Relaxed structures from a DFT study of a vacancy of S beside a vacancy of S in the same plane in free-standing monolayer 1T-HfS2

They can include metastable forms and reference structures, such as a clean host or a free molecule. Learned potentials proposed many of the starting structures, and made any amorphous part.

A slab (Hf36S70, charge -2), relaxed in r2SCAN+rVV10:
106
Lattice="21.7999 0 0 -10.8999 18.8793 0 0 0 19" pbc="T T F"
S 19.99 0.816 7.746
S 17.972 4.31 7.745
S 16.274 1 7.932
S 14.415 4.226 8.005
S 16.2 7.451 7.958
S 10.924 16.589 7.958
S 7.239 16.657 8.005
S 12.657 1.037 8.083
S 10.854 4.21 8.125
S 12.674 7.368 8.114
S 14.516 10.502 8.139
S 5.445 13.58 8.124
S 9.089 13.578 8.114
S 12.724 13.606 8.139
S 3.598 16.728 8.083
S -0.029 16.76 8.141
S 5.423 1.092 8.217
S 9.05 1.052 8.163
S 7.264 4.219 8.208
S 5.501 7.366 8.239
S 9.084 7.351 8.17
S 0.029 10.436 8.217
S -3.603 10.463 8.165
S 3.657 10.467 8.208
S 7.279 10.477 8.169
S 10.897 10.482 8.161
S -5.45 13.63 8.173
S -1.815 13.614 8.173
S 1.807 13.597 8.162
S -7.269 16.813 8.165
S -3.646 16.786 8.173
S 3.691 4.275 8.263
S 1.918 7.344 8.263
S 1.71 1.275 8.352
S -1.669 7.128 8.352
Hf 19.523 2.877 8.83
Hf 17.883 6.433 9.253
Hf 10.884 18.556 9.253
Hf 16.178 3.119 9.356
Hf 7.161 18.737 9.356
Hf 12.66 3.129 9.526
Hf 14.409 6.293 9.536
Hf 9.025 15.617 9.536
Hf 5.41 15.685 9.525
Hf 3.59 18.849 9.476
Hf 9.113 3.137 9.625
Hf 10.878 6.295 9.609
Hf -1.815 9.438 9.628
Hf 9.104 9.447 9.636
Hf 12.696 9.443 9.611
Hf 16.3 9.515 9.602
Hf -3.625 12.59 9.607
Hf 0.005 12.586 9.626
Hf 3.645 12.609 9.624
Hf 7.262 12.558 9.608
Hf 10.897 12.559 9.612
Hf 14.53 12.579 9.611
Hf 12.762 15.644 9.602
Hf -5.438 15.731 9.608
Hf -1.817 15.728 9.619
Hf 1.798 15.722 9.581
Hf -7.262 18.874 9.628
Hf -3.626 18.876 9.626
Hf -0.015 18.86 9.582
Hf 5.587 3.158 9.706
S -0.343 3.992 9.675
Hf 7.337 6.313 9.676
Hf 1.9 9.544 9.705
Hf 5.507 9.483 9.676
Hf 2.143 3.296 9.777
Hf 3.82 6.396 9.795
Hf 0.297 6.493 9.777
S 18.242 2.136 10.681
S 16.422 5.215 10.818
S 9.098 17.9 10.817
S 14.566 2.087 10.918
S -3.68 8.256 10.936
S -9.219 17.85 10.937
S 5.461 17.857 10.918
S 10.931 2.077 11.043
S 12.745 5.21 11.021
S 14.536 8.357 11.01
S 3.635 14.713 11.043
S 7.255 14.718 11.021
S 10.876 14.696 11.01
S 1.836 17.837 11.004
S 7.312 2.069 11.127
S 9.136 5.226 11.097
S 7.314 8.413 11.111
S 10.922 8.383 11.074
S -5.443 11.525 11.073
S -1.823 11.493 11.069
S 12.724 11.536 11.061
S 1.819 11.583 11.126
S 5.465 11.585 11.097
S 9.092 11.553 11.074
S -7.269 14.688 11.073
S -3.642 14.673 11.066
S -0.002 14.679 11.059
S -5.486 17.839 11.07
S -1.817 17.823 11.06
S 3.67 2.093 11.194
S 5.564 5.249 11.183
S 0.019 8.417 11.194
S 3.699 8.479 11.183
S 2.002 5.346 11.255

A slab (Hf36S70, charge +2, net moment 2 μB), relaxed in HSE06:
106
Lattice="21.8967 0 0 -10.9484 18.9631 0 0 0 19" pbc="T T F"
S 20.086 0.792 7.715
S 18.028 4.354 7.713
S 16.355 1.014 7.939
S 14.472 4.27 8.04
S 16.245 7.512 7.998
S 10.98 16.633 8
S 7.286 16.718 8.041
S 12.713 1.057 8.114
S 3.623 16.802 8.115
S 9.088 1.075 8.22
S 10.896 4.253 8.206
S 12.715 7.416 8.214
S -3.628 10.512 8.224
S 14.566 10.551 8.235
S 5.483 13.631 8.208
S 9.131 13.625 8.216
S -5.484 13.69 8.234
S -1.818 13.677 8.218
S 1.827 13.654 8.221
S 12.771 13.66 8.237
S -0.025 16.841 8.18
S -7.308 16.886 8.225
S -3.662 16.87 8.218
S 5.448 1.117 8.274
S 3.711 4.305 8.343
S 7.297 4.254 8.302
S 1.936 7.382 8.343
S 9.117 7.396 8.294
S 0.043 10.481 8.274
S 3.684 10.514 8.303
S 7.315 10.519 8.295
S 10.937 10.529 8.284
S 1.727 1.286 8.39
S -1.671 7.173 8.388
S 5.524 7.403 8.358
Hf 19.626 2.902 8.719
Hf 17.956 6.459 9.227
Hf 10.923 18.641 9.23
Hf 16.259 3.139 9.334
Hf 7.202 18.832 9.336
Hf 3.609 18.939 9.48
Hf 12.721 3.143 9.561
S -0.335 4.021 9.585
Hf 14.469 6.317 9.588
Hf -3.633 12.654 9.638
Hf 9.056 15.693 9.591
Hf -5.456 15.81 9.639
Hf -1.818 15.807 9.645
Hf 1.811 15.798 9.607
Hf 5.436 15.769 9.563
Hf -0.011 18.952 9.606
Hf 3.655 0.001 9.658
Hf 7.307 0.002 9.662
Hf 9.159 3.156 9.687
Hf 10.921 6.323 9.702
Hf -1.821 9.486 9.656
Hf 12.748 9.485 9.713
Hf 16.375 9.553 9.663
Hf 0.006 12.649 9.662
Hf 7.288 12.618 9.704
Hf 10.939 12.618 9.715
Hf 14.592 12.639 9.679
Hf 3.665 12.677 9.689
Hf 12.811 15.725 9.666
Hf 5.615 3.174 9.777
Hf 2.144 3.307 9.818
Hf 7.362 6.343 9.784
Hf 0.287 6.524 9.816
Hf 5.526 9.526 9.785
Hf 9.137 9.489 9.761
Hf 1.909 9.597 9.777
Hf 3.83 6.424 9.889
S 18.379 2.184 10.604
S 16.522 5.233 10.801
S 9.144 18.013 10.804
S 14.659 2.102 10.906
S -3.7 8.273 10.932
S -9.282 17.943 10.935
S 5.499 17.966 10.906
S 1.857 17.928 11.003
S 10.991 2.08 11.071
S 12.814 5.221 11.067
S 14.615 8.377 11.064
S -1.835 11.547 11.088
S -5.461 11.581 11.102
S 12.785 11.595 11.136
S -3.655 14.745 11.078
S -7.299 14.763 11.104
S -0.002 14.754 11.075
S 3.648 14.799 11.073
S 7.28 14.808 11.069
S 10.913 14.789 11.066
S -5.515 17.92 11.089
S -1.821 17.905 11.075
S 3.675 2.092 11.223
S 7.344 2.068 11.167
S 9.176 5.237 11.171
S 7.334 8.447 11.214
S 10.974 8.414 11.165
S 0 8.457 11.221
S 1.814 11.647 11.167
S 5.475 11.649 11.173
S 9.125 11.616 11.166
S 1.963 5.348 11.287
S 5.565 5.257 11.26
S 3.686 8.511 11.26

A slab (Hf36S70, charge +1, net moment 1 μB), relaxed in HSE06:
106
Lattice="21.8967 0 0 -10.9484 18.9631 0 0 0 19" pbc="T T F"
S 17.953 4.298 7.794
S 20.124 1.063 8.047
S -1.823 7.469 8.038
S 10.947 16.631 8.015
S 1.794 1.086 8.14
S 0.056 4.116 8.084
S 3.837 4.318 8.062
S 16.338 7.425 8.113
S 16.391 1.049 8.167
S 5.511 1.074 8.223
S 14.515 4.24 8.203
S 1.839 7.374 8.159
S 14.563 10.535 8.242
S -3.676 10.567 8.203
S 0.024 10.562 8.209
S -7.29 16.827 8.199
S 7.293 16.831 8.2
S -3.634 16.86 8.248
S 9.137 1.072 8.294
S 12.76 1.066 8.278
S 7.335 4.242 8.297
S 10.935 4.234 8.294
S 5.5 7.394 8.293
S 9.117 7.38 8.333
S 12.735 7.388 8.283
S 3.658 10.53 8.285
S 7.299 10.525 8.306
S 10.928 10.522 8.31
S 9.112 13.645 8.27
S 12.764 13.646 8.251
S -5.483 13.69 8.251
S -1.817 13.709 8.26
S 1.833 13.703 8.285
S 5.475 13.686 8.293
S 0.008 16.863 8.288
S 3.647 16.853 8.258
Hf 19.759 3.391 8.996
Hf 10.947 18.663 9.218
Hf 2.099 3.312 9.291
Hf -0.051 6.304 9.419
Hf -3.683 6.404 9.375
Hf 18.276 0.026 9.525
Hf 16.319 3.178 9.559
Hf -1.831 9.492 9.571
Hf 16.405 9.505 9.639
Hf -7.294 18.956 9.579
Hf 14.602 -0.001 9.667
Hf 5.574 3.153 9.704
Hf 9.148 3.167 9.744
Hf 12.743 3.17 9.715
Hf 14.583 6.341 9.661
Hf 3.675 6.404 9.681
Hf 1.798 9.483 9.654
Hf 5.479 9.502 9.744
Hf 12.761 9.479 9.734
Hf -3.643 12.647 9.672
Hf -0.006 12.646 9.698
Hf 3.639 12.646 9.72
Hf 7.283 12.619 9.739
Hf 10.944 12.617 9.738
Hf 14.605 12.62 9.693
Hf -9.075 15.723 9.659
Hf 9.073 15.724 9.662
Hf -5.46 15.8 9.66
Hf -1.818 15.802 9.711
Hf 1.824 15.804 9.723
Hf 5.466 15.815 9.687
Hf -3.639 18.952 9.684
Hf 0.005 18.96 9.72
Hf 7.312 6.335 9.775
Hf 10.946 6.336 9.765
Hf 9.123 9.479 9.776
S 18.45 2.319 10.789
S 1.708 5.165 10.91
S 16.551 5.287 10.944
S -9.241 17.967 10.913
S 9.232 18.004 10.904
S 3.542 2.156 10.956
S -3.621 8.324 10.975
S -0.063 8.282 10.988
S 14.663 2.136 11.096
S 5.419 5.259 11.127
S 12.82 5.276 11.146
S 3.593 8.409 11.143
S 14.636 8.419 11.109
S -1.834 11.541 11.083
S 1.8 11.548 11.125
S -5.461 11.565 11.109
S -3.666 14.748 11.116
S -0.001 14.742 11.15
S -7.303 14.761 11.122
S 3.667 14.765 11.144
S 7.309 14.786 11.147
S 10.946 14.782 11.096
S -5.534 17.933 11.075
S -1.838 17.913 11.142
S 1.858 17.927 11.138
S 5.567 17.987 11.056
S 7.282 2.095 11.166
S 10.963 2.106 11.169
S 9.122 5.264 11.194
S 7.276 8.434 11.199
S 10.96 8.434 11.206
S 5.454 11.596 11.175
S 9.118 11.605 11.185
S 12.786 11.595 11.155

A slab (Hf36S70, charge +1, net moment 1 μB), relaxed in HSE06:
106
Lattice="21.8967 0 0 -10.9484 18.9631 0 0 0 19" pbc="T T F"
S 20.088 0.804 7.727
S 18.043 4.348 7.727
S 16.355 1.008 7.932
S 14.481 4.263 8.025
S 16.254 7.505 7.989
S 10.984 16.641 7.983
S 7.29 16.726 8.015
S 12.716 1.054 8.104
S 3.624 16.805 8.097
S 9.09 1.067 8.203
S 10.901 4.248 8.178
S 12.726 7.413 8.189
S -3.623 10.512 8.207
S 10.945 10.529 8.247
S 14.576 10.549 8.209
S 5.485 13.634 8.182
S 9.134 13.629 8.184
S -5.476 13.69 8.222
S -1.819 13.678 8.208
S 1.825 13.655 8.198
S 12.78 13.662 8.213
S -0.025 16.84 8.162
S -7.304 16.892 8.207
S -3.661 16.869 8.204
S 5.449 1.108 8.262
S 7.299 4.248 8.267
S 3.709 4.3 8.317
S 1.936 7.38 8.324
S 5.527 7.402 8.317
S 9.125 7.393 8.257
S 0.04 10.48 8.254
S 3.682 10.514 8.263
S 7.32 10.52 8.253
S 1.723 1.289 8.389
S -1.672 7.17 8.378
Hf 19.623 2.899 8.761
Hf 17.961 6.459 9.231
Hf 10.924 18.639 9.227
Hf 16.265 3.136 9.337
Hf 7.203 18.83 9.333
Hf 12.724 3.142 9.545
Hf 5.436 15.773 9.54
Hf 3.613 18.941 9.475
S -0.34 4.015 9.642
Hf 14.474 6.311 9.572
Hf -1.817 9.481 9.646
Hf -5.517 9.553 9.648
Hf 0.009 12.649 9.649
Hf -3.629 12.653 9.629
Hf -9.077 15.726 9.645
Hf 9.054 15.694 9.568
Hf -5.454 15.811 9.629
Hf -1.815 15.808 9.636
Hf 1.813 15.798 9.592
Hf -0.007 18.95 9.596
Hf 3.655 0.004 9.656
Hf 7.309 0.003 9.651
Hf 9.163 3.153 9.664
Hf 7.369 6.341 9.745
Hf 10.927 6.319 9.67
Hf 5.528 9.528 9.744
Hf 9.142 9.487 9.721
Hf 12.751 9.483 9.685
Hf 1.912 9.599 9.748
Hf 7.289 12.619 9.667
Hf 10.943 12.621 9.682
Hf 14.597 12.64 9.657
Hf 3.666 12.681 9.66
Hf 5.618 3.175 9.752
Hf 2.151 3.311 9.813
Hf 0.287 6.523 9.803
Hf 3.836 6.423 9.853
S 18.361 2.17 10.634
S 16.512 5.238 10.803
S 9.145 18.002 10.802
S 14.651 2.1 10.903
S -3.7 8.276 10.935
S -9.28 17.936 10.928
S 5.494 17.961 10.897
S 12.809 5.224 11.048
S 14.612 8.38 11.047
S 7.28 14.801 11.044
S 10.914 14.784 11.045
S 1.855 17.925 10.994
S 10.988 2.084 11.061
S 9.175 5.243 11.141
S 10.972 8.416 11.137
S -1.832 11.549 11.077
S -5.463 11.582 11.087
S 1.82 11.648 11.14
S 5.48 11.648 11.14
S 9.126 11.614 11.127
S 12.783 11.595 11.108
S -3.655 14.746 11.075
S -7.299 14.76 11.094
S 0 14.753 11.066
S 3.653 14.797 11.06
S -5.511 17.922 11.081
S -1.821 17.908 11.064
S 3.681 2.097 11.22
S 7.345 2.074 11.154
S 5.577 5.266 11.225
S 7.336 8.449 11.177
S 0.009 8.453 11.215
S 3.695 8.512 11.229
S 1.983 5.366 11.273

A slab (Hf36S70), relaxed in HSE06:
106
Lattice="21.8967 0 0 -10.9484 18.9631 0 0 0 19" pbc="T T F"
S 20.088 0.816 7.739
S 18.052 4.341 7.739
S 16.346 1.006 7.928
S 14.488 4.255 8.01
S 16.265 7.499 7.97
S 7.282 16.736 8.01
S 10.981 16.653 7.971
S 12.718 1.051 8.094
S 3.622 16.805 8.094
S 5.45 1.111 8.235
S 9.094 1.064 8.188
S 7.305 4.243 8.238
S 10.905 4.242 8.154
S 9.127 7.391 8.205
S 12.732 7.412 8.157
S -3.616 10.511 8.192
S 0.04 10.481 8.235
S 3.68 10.522 8.238
S 7.318 10.525 8.206
S 10.951 10.534 8.209
S 14.583 10.552 8.18
S 5.48 13.64 8.154
S 9.138 13.636 8.157
S -5.472 13.694 8.203
S -1.815 13.678 8.192
S 1.822 13.66 8.188
S 12.783 13.67 8.18
S -0.024 16.839 8.152
S -7.301 16.893 8.192
S -3.657 16.869 8.192
S 3.71 4.304 8.297
S 1.936 7.378 8.297
S 5.534 7.406 8.284
S 1.721 1.29 8.381
S -1.669 7.162 8.382
Hf 19.622 2.898 8.796
Hf 17.959 6.455 9.233
Hf 10.923 18.642 9.233
Hf 16.267 3.13 9.34
Hf 7.197 18.84 9.34
Hf 12.726 3.141 9.533
Hf 14.471 6.305 9.55
Hf 9.048 15.696 9.549
Hf 5.437 15.767 9.534
Hf 3.616 18.941 9.479
Hf 3.655 0.012 9.638
Hf 7.307 0.006 9.638
Hf 9.163 3.154 9.642
Hf 10.923 6.322 9.635
Hf -1.809 9.476 9.639
Hf 12.749 9.48 9.647
Hf 16.38 9.551 9.627
Hf -3.627 12.649 9.612
Hf 0.013 12.641 9.638
Hf 7.29 12.615 9.635
Hf 10.937 12.618 9.647
Hf 14.596 12.638 9.631
Hf 3.666 12.675 9.642
Hf 12.815 15.726 9.627
Hf -5.455 15.814 9.612
Hf -1.812 15.807 9.629
Hf 1.814 15.799 9.589
Hf -0.006 18.95 9.588
Hf 5.618 3.183 9.729
S -0.341 4.015 9.676
Hf 7.368 6.342 9.708
Hf 5.529 9.527 9.708
Hf 9.138 9.487 9.674
Hf 1.918 9.591 9.729
Hf 2.155 3.317 9.8
Hf 3.843 6.43 9.824
Hf 0.303 6.525 9.801
S 18.347 2.162 10.66
S 16.501 5.239 10.802
S 9.141 17.988 10.802
S 14.643 2.096 10.904
S -3.702 8.282 10.927
S -9.274 17.932 10.927
S 5.489 17.95 10.904
S 12.805 5.226 11.032
S 14.605 8.38 11.02
S 7.282 14.793 11.032
S 10.913 14.775 11.02
S 1.849 17.921 10.994
S 7.348 2.076 11.132
S 10.985 2.085 11.051
S 9.177 5.243 11.109
S 7.341 8.449 11.138
S 10.969 8.417 11.101
S -1.832 11.547 11.065
S -5.468 11.578 11.073
S 1.825 11.642 11.133
S 5.482 11.642 11.11
S 9.127 11.608 11.101
S 12.781 11.59 11.074
S -3.658 14.741 11.061
S -0.001 14.746 11.06
S -7.302 14.755 11.073
S 3.651 14.788 11.051
S -5.511 17.919 11.065
S -1.825 17.906 11.06
S 3.684 2.098 11.206
S 5.584 5.269 11.211
S 0.012 8.459 11.207
S 3.708 8.518 11.211
S 2.002 5.366 11.261

A slab (Hf36S70, charge +2, net moment 2 μB), relaxed in rev-vdW-DF2:
106
Lattice="21.7761 0 0 -10.888 18.8586 0 0 0 19" pbc="T T F"
S 19.968 0.771 7.691
S 17.91 4.336 7.692
S 16.267 1.01 7.938
S 14.384 4.256 8.035
S 16.152 7.477 8.003
S 10.922 16.535 8.002
S 7.248 16.615 8.034
S 12.641 1.055 8.098
S 3.605 16.707 8.098
S 9.039 1.073 8.208
S 10.835 4.236 8.206
S 12.645 7.379 8.225
S -3.615 10.458 8.211
S 14.484 10.493 8.241
S 9.083 13.548 8.225
S -5.458 13.612 8.228
S -1.81 13.602 8.198
S 1.82 13.578 8.208
S 5.456 13.551 8.205
S 12.7 13.583 8.241
S -0.025 16.749 8.155
S -7.268 16.785 8.21
S -3.643 16.776 8.198
S 5.425 1.112 8.26
S 7.256 4.235 8.298
S 3.696 4.286 8.343
S 1.93 7.344 8.343
S 9.069 7.358 8.303
S 0.047 10.429 8.26
S 3.666 10.453 8.298
S 7.277 10.461 8.303
S 10.877 10.471 8.292
S 1.73 1.276 8.363
S -1.66 7.147 8.363
S 5.49 7.36 8.365
Hf 19.506 2.881 8.702
Hf 17.866 6.429 9.235
Hf 10.871 18.544 9.234
Hf 16.154 3.131 9.336
Hf 7.159 18.71 9.335
Hf 3.574 18.827 9.472
Hf 12.641 3.123 9.569
S -0.335 3.997 9.552
Hf 14.39 6.294 9.619
Hf -3.616 12.588 9.645
Hf 9.016 15.602 9.619
Hf -5.424 15.719 9.645
Hf -1.813 15.716 9.644
Hf 1.787 15.708 9.603
Hf 5.396 15.671 9.569
Hf -0.021 18.839 9.603
Hf 9.108 3.135 9.697
Hf 10.863 6.297 9.731
Hf -1.82 9.442 9.652
Hf 12.683 9.442 9.743
Hf -5.488 9.508 9.69
Hf 7.255 12.545 9.731
Hf 10.889 12.549 9.743
Hf -7.26 12.572 9.701
Hf -0.006 12.583 9.661
Hf 3.639 12.606 9.697
Hf -9.027 15.638 9.689
Hf -7.251 18.848 9.651
Hf -3.623 18.848 9.661
Hf 5.59 3.148 9.787
Hf 2.134 3.277 9.818
Hf 7.325 6.314 9.812
Hf 0.275 6.495 9.817
Hf 9.094 9.441 9.791
Hf 5.501 9.473 9.812
Hf 1.891 9.553 9.787
Hf 3.806 6.388 9.919
S 18.283 2.174 10.607
S 16.438 5.198 10.823
S 9.092 17.922 10.822
S 14.581 2.091 10.925
S 5.472 17.868 10.925
S -3.67 8.225 10.962
S 1.846 17.829 11.015
S -9.229 17.854 10.961
S 10.93 2.066 11.097
S 12.744 5.186 11.102
S 14.538 8.332 11.112
S -5.425 11.522 11.142
S -1.823 11.487 11.108
S -7.252 14.686 11.142
S -3.631 14.667 11.106
S -0.001 14.676 11.095
S 3.625 14.719 11.097
S 7.234 14.73 11.102
S 10.855 14.711 11.111
S -5.481 17.822 11.108
S -1.808 17.806 11.095
S 3.656 2.075 11.243
S 7.307 2.053 11.191
S 9.126 5.204 11.205
S -0.004 8.415 11.243
S 10.914 8.367 11.212
S 12.718 11.534 11.181
S 1.802 11.588 11.192
S 5.44 11.588 11.204
S 9.074 11.554 11.212
S 5.534 5.223 11.291
S 1.943 5.312 11.309
S 7.291 8.4 11.26
S 3.661 8.467 11.291

A slab (Hf36S70, charge +1, net moment 1 μB), relaxed in rev-vdW-DF2:
106
Lattice="21.7761 0 0 -10.888 18.8586 0 0 0 19" pbc="T T F"
S 19.968 0.786 7.703
S 17.923 4.327 7.703
S 16.259 1.006 7.925
S 14.391 4.25 8.008
S 16.16 7.471 7.984
S 10.92 16.546 7.984
S 7.247 16.624 8.009
S 12.643 1.052 8.079
S -0.026 16.748 8.127
S 3.603 16.709 8.079
S 5.423 1.109 8.239
S 9.038 1.069 8.182
S 10.837 4.234 8.175
S 12.651 7.377 8.192
S 0.043 10.428 8.239
S -3.611 10.454 8.184
S 10.882 10.474 8.25
S 14.49 10.493 8.211
S -5.456 13.613 8.204
S -1.811 13.602 8.176
S 1.816 13.579 8.182
S 5.456 13.555 8.175
S 9.085 13.554 8.192
S 12.703 13.588 8.211
S -7.27 16.791 8.184
S -3.643 16.776 8.176
S 7.256 4.231 8.256
S 3.692 4.286 8.322
S 1.928 7.341 8.323
S 5.492 7.362 8.325
S 9.074 7.359 8.262
S 3.663 10.454 8.256
S 7.28 10.465 8.262
S 1.723 1.282 8.356
S -1.658 7.137 8.356
Hf 19.505 2.88 8.745
Hf 17.866 6.427 9.231
Hf 10.87 18.545 9.23
Hf 16.155 3.128 9.33
Hf 7.156 18.713 9.331
Hf 12.642 3.121 9.545
Hf 5.394 15.675 9.545
Hf 3.578 18.829 9.464
S -0.351 3.988 9.645
Hf 14.39 6.29 9.594
Hf -1.818 9.44 9.639
Hf -3.614 12.588 9.623
Hf -0.004 12.582 9.64
Hf 9.012 15.604 9.594
Hf -5.423 15.721 9.623
Hf -1.811 15.717 9.623
Hf 1.788 15.71 9.584
Hf -0.018 18.839 9.584
Hf -7.251 18.851 9.639
Hf -3.623 18.85 9.64
Hf 9.11 3.133 9.667
Hf 10.864 6.295 9.693
Hf 9.095 9.442 9.75
Hf 12.685 9.441 9.707
Hf -5.486 9.509 9.666
Hf 7.254 12.547 9.693
Hf -7.259 12.572 9.671
Hf 3.639 12.61 9.667
Hf 10.889 12.551 9.707
Hf -9.026 15.64 9.666
Hf 5.593 3.152 9.757
Hf 2.137 3.28 9.811
Hf 7.328 6.314 9.769
Hf 0.28 6.497 9.811
Hf 5.502 9.476 9.769
Hf 1.897 9.553 9.757
Hf 3.812 6.392 9.885
S 18.262 2.162 10.633
S 16.426 5.203 10.817
S 9.09 17.91 10.817
S 14.569 2.086 10.914
S 5.462 17.861 10.914
S -3.672 8.229 10.952
S 1.839 17.825 11.001
S -9.227 17.85 10.952
S 10.927 2.069 11.081
S 12.737 5.189 11.074
S 14.534 8.333 11.089
S -5.427 11.524 11.118
S -1.822 11.49 11.089
S 12.717 11.533 11.148
S -7.251 14.683 11.118
S -3.632 14.666 11.092
S -0.002 14.673 11.075
S 3.626 14.715 11.081
S 7.233 14.723 11.074
S 10.854 14.707 11.089
S -5.478 17.822 11.089
S -1.811 17.806 11.075
S 3.661 2.079 11.235
S 7.309 2.055 11.164
S 9.126 5.207 11.169
S 0.002 8.418 11.235
S 7.293 8.402 11.224
S 10.912 8.368 11.174
S 1.805 11.588 11.164
S 5.443 11.586 11.169
S 9.074 11.553 11.174
S 5.544 5.229 11.259
S 1.967 5.326 11.297
S 3.671 8.473 11.259

A slab (Hf36S70), relaxed in rev-vdW-DF2:
106
Lattice="21.7761 0 0 -10.888 18.8586 0 0 0 19" pbc="T T F"
S 19.964 0.796 7.719
S 17.93 4.318 7.718
S 16.259 1.005 7.941
S 14.397 4.241 8.01
S 16.168 7.463 7.975
S 7.243 16.633 8.011
S 10.919 16.555 7.975
S 12.646 1.049 8.084
S -0.023 16.749 8.135
S 3.602 16.713 8.084
S 5.426 1.106 8.227
S 9.043 1.064 8.181
S 7.264 4.226 8.237
S 10.842 4.226 8.158
S 9.078 7.354 8.223
S 12.658 7.375 8.171
S 0.043 10.431 8.226
S -3.605 10.457 8.177
S 3.663 10.463 8.237
S 7.279 10.469 8.222
S 10.889 10.476 8.218
S 14.498 10.495 8.186
S -5.448 13.617 8.196
S -1.807 13.604 8.173
S 1.815 13.585 8.181
S 5.452 13.562 8.158
S 9.087 13.559 8.171
S 12.709 13.593 8.186
S -7.263 16.794 8.177
S -3.638 16.777 8.173
S 3.696 4.284 8.298
S 1.929 7.343 8.298
S 5.499 7.364 8.295
S 1.722 1.28 8.355
S -1.659 7.136 8.353
Hf 19.497 2.875 8.784
Hf 17.867 6.426 9.239
Hf 10.87 18.545 9.239
Hf 16.15 3.123 9.351
Hf 7.151 18.71 9.351
Hf 12.64 3.123 9.549
Hf 5.396 15.67 9.549
Hf 3.576 18.827 9.481
S -0.345 3.991 9.645
Hf 14.388 6.286 9.583
Hf -1.812 9.439 9.634
Hf -3.613 12.586 9.619
Hf 0 12.581 9.641
Hf 9.009 15.602 9.583
Hf -5.423 15.721 9.619
Hf -1.81 15.717 9.628
Hf 1.79 15.708 9.591
Hf -0.018 18.84 9.591
Hf -7.248 18.855 9.635
Hf -3.621 18.853 9.641
Hf 9.111 3.135 9.659
Hf 5.596 3.157 9.743
Hf 7.331 6.314 9.74
Hf 10.864 6.295 9.669
Hf 9.094 9.44 9.71
Hf 12.682 9.438 9.68
Hf -5.487 9.508 9.652
Hf 5.505 9.477 9.739
Hf 1.903 9.552 9.742
Hf 7.255 12.546 9.669
Hf 10.886 12.549 9.68
Hf -7.259 12.572 9.654
Hf 3.642 12.608 9.659
Hf -9.026 15.637 9.652
Hf 2.145 3.287 9.8
Hf 0.29 6.499 9.799
Hf 3.82 6.396 9.856
S 18.246 2.152 10.668
S 16.417 5.207 10.825
S 9.089 17.899 10.825
S 14.562 2.085 10.935
S 5.458 17.854 10.935
S -3.673 8.233 10.952
S -9.223 17.846 10.952
S 1.834 17.821 11.013
S 10.921 2.07 11.084
S 12.733 5.195 11.073
S 14.527 8.337 11.072
S 10.909 8.371 11.15
S -5.433 11.52 11.112
S -1.823 11.487 11.086
S 9.075 11.547 11.15
S 12.713 11.53 11.123
S 5.448 11.581 11.15
S -7.256 14.678 11.112
S -3.637 14.663 11.091
S -0.004 14.669 11.084
S 3.625 14.708 11.083
S 7.236 14.714 11.073
S 10.855 14.697 11.072
S -5.48 17.821 11.087
S -1.815 17.806 11.084
S 3.664 2.082 11.226
S 7.307 2.06 11.163
S 5.549 5.236 11.244
S 9.125 5.212 11.15
S 0.006 8.418 11.225
S 7.297 8.403 11.191
S 3.681 8.473 11.244
S 1.809 11.583 11.163
S 1.977 5.332 11.282
